Relaxed structures from a DFT study of randomly placed interstitial O atoms in IrSi (Pnma); 3.0 per 100 lattice sites

They can include metastable forms, forms that only their symmetry keeps from distorting, and reference structures, such as a clean host or a free molecule. Many lattices were held, and may come from another functional. Learned potentials proposed many of the starting structures, and made any amorphous part.

A periodic cell (100 Ir, 6 O and 100 Si atoms), relaxed in PBEsol with the lattice free:
206
Lattice="-5.5261 -3.3353 12.5181 -5.5604 13.3059 -0.0244 -11.0828 -6.6261 -6.2605" pbc="T T T"
Si -14.858 2.568 -5.937
Ir -11.092 -2.415 -5.068
Ir -11.061 -5.945 -4.945
Ir -13.847 0.97 -4.466
Ir -13.803 4.091 -4.408
Ir -13.875 7.518 -4.354
Ir -13.819 -2.573 -4.344
Si -12.069 -4.172 -3.628
Si -12.162 -0.802 -3.587
Si -12.112 5.782 -3.604
Si -12.233 9.255 -3.56
Si -12.062 2.482 -3.541
Si -17.643 5.791 -3.509
Si -10.151 -2.463 -2.822
Si -15.629 0.898 -2.792
Si -10.087 4.177 -2.796
Si -10.087 -5.862 -2.677
Si -10.069 0.843 -2.711
Si -15.584 4.131 -2.75
Si -10.572 7.549 -2.549
O -8.881 7.591 -2.528
Ir -8.397 -0.966 -1.941
Ir -13.934 -0.659 -1.912
Ir -13.85 2.455 -1.852
Ir -8.345 2.722 -1.947
Ir -13.867 5.79 -1.904
Ir -8.355 9.53 -1.87
Ir -8.331 -4.145 -1.752
Ir -8.3 5.653 -1.761
Ir -13.845 -4.218 -1.694
Ir -11.087 -4.106 -1.501
Ir -5.595 -1.016 -1.442
Ir -5.555 2.728 -1.355
Ir -11.174 -0.84 -1.312
Ir -16.624 2.508 -1.31
Ir -11.088 2.529 -1.277
Ir -16.651 5.733 -1.289
Ir -11.084 5.678 -1.273
Ir -11.139 9.418 -1.267
Ir -5.517 5.674 -1.19
Si -7.811 0.873 -0.613
Si -12.955 -2.348 -0.479
O -6.126 0.842 -0.541
Si -12.767 7.428 -0.51
Si -7.217 7.559 -0.475
Si -12.824 -5.982 -0.425
Si -7.34 -2.4 -0.392
Si -12.824 0.855 -0.39
Si -18.361 4.107 -0.422
Si -12.843 4.133 -0.436
Si -1.77 0.748 -0.306
Si -7.272 4.118 -0.322
Si -7.292 10.923 -0.331
Si -9.4 -0.871 0.33
Si -14.833 5.77 0.306
Si -3.786 -0.849 0.434
Si -14.96 -0.734 0.392
Si -14.81 2.521 0.393
Si -9.386 9.234 0.37
O -10.538 -4.262 0.53
Si -9.435 2.536 0.484
Si -3.782 2.468 0.461
Si -9.245 5.848 0.47
Si -3.741 5.803 0.52
Si -14.399 -4.198 0.617
Si -8.855 -4.201 0.592
Ir -5.518 -2.357 1.249
Ir -11.064 7.433 1.199
Ir -5.51 7.616 1.213
Ir -11.053 -6.175 1.333
Ir -11.147 -2.32 1.328
Ir -11.074 0.738 1.265
Ir -16.572 1.042 1.271
Ir -5.475 4.106 1.287
Ir -16.583 4.182 1.26
Ir -11.021 4.272 1.265
Ir -5.499 10.8 1.276
Ir -16.751 -2.312 1.468
Ir -5.503 0.765 1.462
Ir -8.293 0.8 1.74
Ir -8.298 7.644 1.745
Ir -13.908 -2.289 1.835
Ir -19.37 4.099 1.834
Ir -13.798 4.201 1.801
Ir -13.818 -6.061 1.932
Ir -8.282 -2.303 1.856
Ir -2.744 0.799 1.918
Ir -13.819 0.853 1.898
Ir -8.236 4.08 1.876
Ir -13.829 7.266 1.856
Ir -8.296 10.809 1.855
Si -12.035 2.548 2.631
Si -6.544 5.88 2.602
Si -12.135 9.146 2.58
Si -12.176 -4.2 2.666
Si -17.605 -0.588 2.73
Si -6.526 2.482 2.727
Si -12.05 5.813 2.739
Si -6.554 9.181 2.717
Si -12.154 -0.787 2.77
Si -6.532 -0.825 2.826
Si -17.613 2.565 2.784
Si -17.679 5.699 2.811
Si -10.096 7.517 3.442
Si -15.674 -2.456 3.549
Si -10.043 -2.546 3.461
Si -4.561 -2.535 3.489
Si -10.051 0.775 3.483
Si -15.596 4.211 3.475
Si -9.915 4.261 3.52
Si -10.087 -5.849 3.6
Si -15.563 0.916 3.615
Si -4.518 4.211 3.552
Si -15.603 -5.918 3.666
Si -4.534 0.785 3.668
Ir -8.34 -4.146 4.303
Ir -13.868 2.727 4.323
Ir -8.334 6.054 4.263
Ir -13.9 -7.673 4.449
Ir -13.876 -4.106 4.363
Ir -13.905 -0.971 4.428
Ir -2.796 -0.975 4.418
Ir -8.338 -0.838 4.431
Ir -19.426 -0.419 4.371
Ir -8.354 2.272 4.355
Ir -19.413 2.487 4.441
Ir -13.875 5.802 4.365
Ir -8.343 9.142 4.362
Ir -16.603 -4.126 4.917
Ir -11.101 -1.073 4.903
Ir -5.576 2.593 4.867
Ir -11.105 2.839 4.91
Ir -11.134 9.123 4.876
Ir -11.118 -4.066 4.965
Ir -5.566 -0.969 5.028
Ir -16.646 -0.798 4.998
Ir -16.637 2.645 5.035
Ir -16.673 5.725 4.989
Ir -11.101 5.809 5.01
Ir -5.605 5.902 4.962
Ir -16.665 -7.665 5.054
O -11.619 0.897 5.615
Si -7.429 4.21 5.572
Si -12.885 -5.859 5.741
Si -13.31 0.897 5.679
Si -7.328 -2.547 5.832
Si -18.349 -2.436 5.82
Si -7.231 0.736 5.849
Si -12.872 7.513 5.75
Si -12.858 -2.532 5.89
Si -18.274 0.925 5.894
Si -12.827 4.245 5.876
Si -7.276 7.539 5.857
Si -18.412 4.14 5.954
Si -14.884 -4.155 6.623
Si -9.376 -4.15 6.605
Si -3.743 -0.965 6.637
Si -9.282 2.479 6.581
Si -14.86 5.868 6.599
Si -9.331 5.954 6.645
Si -9.345 9.192 6.553
Si -14.9 -7.519 6.727
Si -14.851 -0.9 6.729
Si -9.273 -0.874 6.693
Si -20.37 2.479 6.719
Si -14.903 2.618 6.686
O -4.998 2.349 6.882
Ir -11.083 -5.924 7.427
Ir -11.07 7.691 7.442
Ir -16.598 -2.507 7.526
Ir -5.519 -2.499 7.544
Ir -11.07 -2.404 7.515
Ir -16.554 0.801 7.528
Ir -5.475 0.415 7.625
Ir -10.974 0.865 7.628
Ir -16.64 4.251 7.643
Ir -11.096 4.098 7.654
Ir -8.336 4.187 7.745
Ir -13.87 -5.791 8.047
Ir -13.792 0.922 8.028
Ir -13.859 4.258 7.965
Ir -13.839 7.556 8.001
Ir -13.828 -2.582 8.14
Ir -8.31 -2.583 8.094
Ir -8.202 0.869 8.104
Ir -8.271 7.648 8.073
Si -12.075 -4.193 8.846
Si -12.117 -0.801 8.939
Si -12.037 5.975 8.854
Si -12.079 2.416 9.018
Si -6.533 2.399 8.978
Si -12.144 9.181 8.994
Si -6.643 -0.959 9.076
Si -10.057 -5.809 9.621
Si -10.089 7.609 9.679
Si -4.527 -2.563 9.776
Si -10.117 -2.508 9.752
Si -9.946 0.863 9.768
O -8.802 4.294 9.821
Si -10.478 4.173 9.959
Ir -8.346 -4.177 10.704
Ir -8.359 -1.073 10.712
Ir -8.243 2.348 10.818
Ir -11.109 6.046 11.186
Ir -11.106 9.154 11.236
Si -7.29 0.68 12.09

A periodic cell (100 Ir, 6 O and 100 Si atoms), relaxed in PBEsol with the lattice free:
206
Lattice="11.0578 3.3483 6.2383 -0.0079 -13.3672 6.2379 5.5367 -6.6893 -12.4947" pbc="T T T"
Ir 5.573 -9.181 -11.211
Ir 8.326 -5.784 -10.677
Si 6.534 -9.162 -8.955
Si 6.577 -5.875 -8.996
Si 6.532 -12.524 -8.92
Ir 8.272 -7.561 -8.102
Ir 8.233 -10.831 -8.047
Ir 11.013 -7.665 -7.571
Ir 5.513 -4.278 -7.585
Ir 5.464 -14.138 -7.495
Ir 5.506 -10.837 -7.515
Ir 5.528 -7.478 -7.534
Ir 11.052 -4.14 -7.504
Si 3.755 -5.906 -6.695
Si 9.288 -5.849 -6.738
Si 9.254 -12.503 -6.619
Si 9.267 -9.159 -6.622
Si 12.824 -7.473 -5.951
Si 7.194 -17.62 -5.927
Si 7.299 -4.175 -5.871
Si 7.231 -14.205 -5.828
Si 7.193 -10.802 -5.834
Si 7.322 -7.522 -5.812
O 11.655 -10.643 -5.703
Si 12.851 -4.208 -5.737
Ir 11.09 -5.939 -5.052
Ir 5.568 -19.325 -5.044
Ir 5.528 -15.822 -4.998
Ir 5.586 -9.103 -4.979
Ir 5.538 -5.851 -5.007
Ir 5.55 -12.564 -4.923
Ir 11.105 -8.825 -4.884
Ir 11.074 -12.501 -4.775
Ir 8.301 -16.185 -4.498
Ir 8.304 -5.798 -4.457
Ir 8.318 -12.254 -4.414
Ir 13.87 -8.936 -4.351
Ir 2.757 -5.913 -4.433
Ir 13.869 -5.936 -4.405
Ir 2.798 -2.498 -4.433
Ir 8.335 -2.467 -4.356
Ir 13.886 -2.507 -4.356
Ir 8.346 -9.309 -4.335
O 8.746 -14.255 -3.735
Si 4.556 -17.59 -3.616
Si 10.441 -14.314 -3.629
Si 4.449 -14.214 -3.588
Si 4.52 -7.491 -3.551
Si 4.455 -4.237 -3.567
Si 10.079 -4.217 -3.591
Si 4.581 -10.815 -3.543
Si 15.436 -10.738 -3.468
Si 15.666 -7.492 -3.534
Si 9.958 -7.406 -3.479
Si 15.587 -4.198 -3.549
Si 10.032 -17.567 -3.441
Si 10.078 -10.775 -3.419
Si 6.462 -15.969 -2.758
Si 12.092 -5.861 -2.788
Si 6.496 -5.833 -2.798
Si 6.511 -2.604 -2.786
Si 12.138 -15.92 -2.692
Si 6.574 -9.136 -2.692
Si 12.107 -2.581 -2.706
Si 6.459 -12.498 -2.637
Si 12.1 -12.511 -2.573
Si 12.044 -9.094 -2.621
Ir 2.74 -7.442 -1.862
Ir 8.23 -7.362 -1.882
Ir 2.706 -4.31 -1.872
Ir 8.266 -4.261 -1.909
Ir 13.819 -4.285 -1.882
Ir 8.262 -17.446 -1.842
Ir 13.812 -14.246 -1.839
Ir 2.794 -10.806 -1.765
Ir 13.753 -10.747 -1.814
Ir 13.821 -7.458 -1.828
Ir 8.291 -0.991 -1.795
Ir 8.198 -14.268 -1.694
Ir 8.297 -10.927 -1.743
Ir 5.524 -0.898 -1.538
Ir 5.455 -14.294 -1.337
Ir 11.022 -14.295 -1.307
Ir 5.526 -10.738 -1.292
Ir 5.489 -7.455 -1.296
Ir 11.024 -7.368 -1.269
Ir 11.06 -4.266 -1.315
Ir 5.467 -4.217 -1.338
Ir 11.077 -0.955 -1.276
Ir 11.042 -10.841 -1.177
Si 3.74 -15.928 -0.477
Si 3.809 -12.603 -0.506
Si 9.294 -9.1 -0.497
Si 9.37 -2.668 -0.46
Si 3.697 -2.605 -0.473
Si 9.301 -15.884 -0.354
Si 14.863 -15.886 -0.412
Si 9.33 -12.604 -0.41
Si 14.785 -12.494 -0.444
Si 3.815 -9.061 -0.423
Si 14.83 -9.121 -0.379
Si 3.765 -5.836 -0.374
Si 9.322 -5.823 -0.382
Si 14.892 -5.834 -0.397
Si 1.764 -7.446 0.346
Si 7.221 -7.421 0.342
Si 7.279 -4.271 0.293
Si 7.128 -14.286 0.415
Si 12.864 -14.282 0.377
Si 7.239 -10.793 0.416
Si 12.863 -7.433 0.375
Si 12.851 -4.217 0.379
Si 12.871 -0.896 0.392
Si 1.79 -0.825 0.362
Si 12.816 -10.83 0.519
Si 1.748 -4.183 0.458
Si 7.679 -1.006 0.474
O 5.984 -0.928 0.514
Si 2.317 -10.813 0.596
Ir 5.536 -16.057 1.17
Ir 5.572 -12.407 1.192
Ir 11.101 -8.966 1.201
Ir 5.561 -5.764 1.234
Ir 11.096 0.633 1.186
Ir 11.109 -15.909 1.273
Ir 11.092 -12.768 1.253
Ir 5.545 -9.141 1.332
Ir 11.121 -5.818 1.265
Ir 5.527 -2.852 1.252
Ir 11.071 -2.623 1.277
Ir 8.321 0.745 1.695
Ir 2.819 -12.713 1.843
Ir 13.826 -12.608 1.82
Ir 8.309 -8.876 1.761
Ir 2.781 -2.435 1.819
Ir 8.331 -12.887 1.851
Ir 13.855 -9.053 1.87
Ir 2.808 -8.924 1.902
Ir 2.784 -5.887 1.896
Ir 8.338 -5.886 1.87
Ir 13.894 -5.849 1.87
Ir 8.311 -2.815 1.857
O 8.824 -10.883 2.436
Si 4.602 -14.259 2.526
Si 10.525 -10.853 2.473
Si 4.485 -10.837 2.675
Si 10.058 -7.458 2.716
Si 4.397 -4.23 2.737
Si 4.478 -0.857 2.685
Si 10.02 -0.924 2.659
Si 10.087 -14.317 2.775
Si 4.563 -7.432 2.753
Si 10.082 -4.244 2.765
Si 6.527 -12.578 3.474
Si 12.13 -9.102 3.541
Si 6.562 -5.816 3.526
Si 12.127 -5.8 3.514
Si 6.549 -2.544 3.469
Si 12.01 -2.518 3.528
Si 12.152 0.731 3.507
Si 12.087 -12.64 3.576
Si 1.055 -12.54 3.618
Si 0.981 -9.087 3.585
Si 6.466 -9.121 3.609
Si 6.495 0.789 3.59
Ir 13.769 -10.894 4.342
Ir 2.704 -10.767 4.297
Ir 8.245 -0.846 4.312
Ir 2.793 -14.225 4.396
Ir 13.827 -14.247 4.371
Ir 8.238 -7.531 4.428
Ir 8.267 -10.779 4.488
Ir 2.733 -7.501 4.467
Ir 8.273 -4.139 4.491
Ir 11.042 -7.458 4.817
Ir 5.47 -4.169 4.815
Ir 5.482 -10.954 4.92
Ir 11.022 -10.816 4.859
Ir 11.069 2.379 4.899
Ir 5.464 -7.362 5.032
Ir 11.028 -4.219 4.97
Ir 11.021 -0.79 4.972
Si 9.331 -12.567 5.69
Si 3.724 -12.478 5.742
Si 3.808 -9.206 5.792
Si 9.318 -9.174 5.842
Si 9.285 -5.86 5.825
Si 9.363 -2.427 5.799
Si 9.316 0.791 5.853
Si 7.322 -10.878 6.608
Si 12.756 -10.9 6.596
Si 7.17 -7.47 6.649
O 11.713 -7.262 6.776
Si 7.782 -4.121 6.856
Ir 5.577 -9.446 7.456
Ir 11.095 -2.561 7.505
Ir 5.549 -12.357 7.593
Ir 11.129 -9.177 7.604
Ir 11.078 -5.461 7.6
Ir 8.361 -8.886 8.045
Ir 8.319 -6 8.166
Si 10.503 -10.956 8.819
O 8.844 -10.753 8.87
Si 10.108 -7.433 8.978
Ir 8.27 -10.881 10.851
Ir 11.017 -7.479 11.183

A periodic cell (100 Ir, 6 O and 100 Si atoms), relaxed in PBEsol with the lattice free:
206
Lattice="5.5549 -9.9878 -6.2561 -11.0731 -9.9742 0.0098 -5.5345 6.6591 -12.4954" pbc="T T T"
Si -9.325 -10.713 -18.235
Ir -5.503 -9.161 -17.474
Ir -5.476 -5.77 -17.485
Ir -11.026 -12.692 -17.425
Ir -8.263 -8.987 -16.895
Ir -2.713 -2.807 -16.913
Ir -2.718 -5.732 -16.84
O -2.195 -0.838 -16.281
Si -11.571 -10.75 -16.248
Si -6.546 -10.814 -16.086
Si -6.466 -7.444 -16.073
Si -6.459 -4.165 -15.989
Si -0.969 -4.241 -15.918
Si -4.54 -9.169 -15.253
Si -9.956 -5.834 -15.294
Si -9.935 -9.008 -15.183
Si -4.51 -5.821 -15.18
Si -4.518 -2.492 -15.167
Si -4.575 0.9 -15.229
Si -10.071 -12.55 -15.148
Ir -8.34 -10.919 -14.489
Ir -2.793 -7.534 -14.36
Ir -8.265 -7.325 -14.392
Ir -8.33 -0.983 -14.356
Ir -8.328 -14.113 -14.305
Ir -13.88 -7.517 -14.298
Ir -8.305 -4.16 -14.293
Ir -2.752 -4.186 -14.263
Ir -2.807 -0.642 -14.249
Ir -11.095 -10.662 -13.884
Ir -5.571 -10.853 -13.813
Ir 0.011 -7.554 -13.764
Ir -5.553 -7.511 -13.794
Ir -11.064 -7.396 -13.758
Ir -11.113 -4.502 -13.778
Ir -5.525 -4.143 -13.766
Ir -5.59 -0.786 -13.825
Ir -5.587 2.522 -13.754
Ir -0.013 -4.228 -13.679
Si -7.31 -9.168 -13.093
O -11.634 -2.577 -13.122
Si -13.333 -2.529 -13.062
Si -1.752 -2.413 -13.005
Si -7.367 0.857 -12.99
Si -7.287 -12.429 -12.937
Si -1.723 -9.119 -12.905
Si -1.74 -5.915 -12.911
Si -7.22 -5.793 -12.866
Si -7.254 -2.517 -12.875
Si -12.796 -9.083 -12.818
Si -12.842 -5.935 -12.787
Si -7.268 4.184 -12.84
Si -9.285 -10.775 -12.254
Si -3.732 -10.754 -12.211
Si -3.879 -7.57 -12.128
Si -9.235 -7.453 -12.142
Si -3.765 -4.1 -12.087
Si -9.276 -0.789 -12.057
Si -3.867 -0.706 -12.138
Si -3.807 2.455 -12.07
Si -9.317 2.562 -12.069
Si -9.33 -14.104 -12.018
Si 1.867 -7.552 -12.036
Si -14.843 -4.292 -12.027
Si -9.261 -4.236 -12.024
O -4.966 -14.125 -11.926
Ir -5.491 -9.323 -11.319
Ir 0.022 -2.242 -11.328
Ir -5.549 0.907 -11.256
Ir -5.496 -12.204 -11.178
Ir 0.079 -9.122 -11.21
Ir 0.06 -6.067 -11.236
Ir -10.986 -5.939 -11.218
Ir -5.423 -5.668 -11.241
Ir -5.536 -2.528 -11.177
Ir -5.505 4.139 -11.167
Ir -11.03 -9.121 -11.135
Ir -11.022 -2.477 -11.104
Ir -8.261 -9.181 -10.889
Ir -2.794 -2.216 -10.755
Ir -8.277 -12.335 -10.689
Ir -2.721 -12.224 -10.66
Ir -2.687 -9.096 -10.664
Ir -2.698 -6.194 -10.667
Ir -13.831 -2.537 -10.734
Ir -8.291 -2.501 -10.656
Ir -8.301 0.911 -10.693
Ir -8.29 -15.754 -10.612
Ir -13.811 -5.92 -10.569
Ir -8.183 -5.908 -10.593
Ir -2.749 0.811 -10.59
Si -0.536 -4.164 -10.055
Si -6.408 -7.502 -9.966
O -2.227 -4.217 -10.03
Si -6.566 -14.073 -9.81
Si -0.909 -10.799 -9.818
Si -12.09 -4.201 -9.839
Si -6.569 -4.162 -9.752
Si -6.549 -0.785 -9.846
Si -6.598 -17.548 -9.678
Si -6.598 -10.775 -9.706
Si -0.961 -7.57 -9.681
Si -12.109 -7.446 -9.727
Si -1.063 -0.826 -9.743
Si -6.559 2.501 -9.745
Si -4.476 -9.203 -9.06
Si -10.056 -12.372 -9.049
Si -4.509 -12.402 -8.971
Si -4.52 -5.855 -8.962
Si -10.023 -5.823 -9.013
Si -4.534 0.854 -8.99
Si -4.604 -15.799 -8.859
Si 1.059 -9.186 -8.94
O -8.825 -9.118 -8.863
Si 1.07 -5.863 -8.892
Si -10.033 -2.501 -8.937
Si -4.59 -2.42 -8.928
Si -4.518 4.124 -8.882
Si -10.498 -9.116 -8.765
Ir -8.343 -13.964 -8.166
Ir -8.333 -0.728 -8.167
Ir -2.813 -14.096 -8.135
Ir -2.761 -10.797 -8.136
Ir -2.82 -0.848 -8.076
Ir -8.34 -11.025 -7.955
Ir 2.783 -7.568 -8.02
Ir -2.752 -7.53 -7.986
Ir -8.344 -4.258 -8.04
Ir -2.812 -4.111 -7.994
Ir -2.779 2.478 -8.034
Ir -8.275 -7.262 -7.915
Ir -5.534 -7.605 -7.766
Ir -11.135 -4.212 -7.68
Ir -0.046 -4.071 -7.684
Ir -5.553 -14.024 -7.561
Ir 0.004 -10.852 -7.557
Ir -11.112 -10.95 -7.453
Ir -5.572 -10.71 -7.523
Ir 0.028 -7.521 -7.501
Ir -11.11 -7.271 -7.457
Ir -5.57 -4.192 -7.541
Ir -5.575 -0.716 -7.515
Ir -5.552 -17.556 -7.411
Si -7.283 -15.727 -6.772
Si -7.263 -2.415 -6.781
Si -1.709 -12.466 -6.706
Si 3.821 -9.251 -6.652
Si -1.686 -9.24 -6.654
Si -1.688 -5.77 -6.731
Si -1.754 -15.744 -6.628
Si -7.258 -12.51 -6.569
Si -7.333 -9.208 -6.591
Si -12.917 -5.807 -6.602
Si -7.185 -5.785 -6.557
Si -1.813 -2.479 -6.615
Si -1.729 0.815 -6.641
Si 1.678 -4.123 -5.984
Si -3.732 -14.045 -5.898
Si 1.736 -10.876 -5.91
Si -3.746 -10.839 -5.928
Si -3.777 -4.098 -5.858
Si -9.312 -7.456 -5.8
Si 1.738 -7.479 -5.799
Si -3.807 -0.842 -5.829
Si -9.342 -10.837 -5.677
O -4.989 -7.538 -5.7
Si -3.3 -7.499 -5.651
Si -8.838 -4.108 -5.655
Ir -5.499 -15.537 -5.052
Ir -5.471 -12.426 -4.982
Ir 0.063 -9.135 -4.953
Ir -11.022 -9.017 -4.983
Ir 0.011 -5.794 -4.989
Ir -5.523 -2.56 -5.017
Ir 0.014 -2.574 -5.002
Ir -5.517 -9.463 -4.852
Ir -5.494 -5.57 -4.867
Ir -11.094 -6.029 -4.809
Ir -2.679 -12.436 -4.46
Ir 2.788 -5.557 -4.517
Ir -8.286 -12.654 -4.35
Ir -2.706 -9.369 -4.363
Ir -2.722 -5.635 -4.355
Ir -2.752 -2.471 -4.385
Ir -2.715 0.727 -4.354
Ir -8.282 -9.09 -4.311
Ir -8.276 -5.939 -4.31
Si -1.051 -7.493 -3.58
Si -0.952 -0.837 -3.574
Si -6.528 -14.104 -3.464
Si -6.67 -10.935 -3.484
Si -6.528 -7.497 -3.506
Si -6.641 -4.073 -3.493
Si -1.004 -4.127 -3.5
Si -4.488 -9.22 -2.676
Si -4.388 -5.75 -2.666
Si 0.943 -2.557 -2.747
Si -4.56 -2.517 -2.726
Si -10.023 -9.148 -2.645
Ir -8.355 -11.101 -1.83
Ir -8.35 -7.317 -1.817
Ir -2.806 -4.011 -1.839
Ir -2.771 -0.895 -1.838
Ir -5.538 -7.248 -1.335
Ir 0.005 -0.868 -1.292
Ir -5.587 -4.206 -1.235
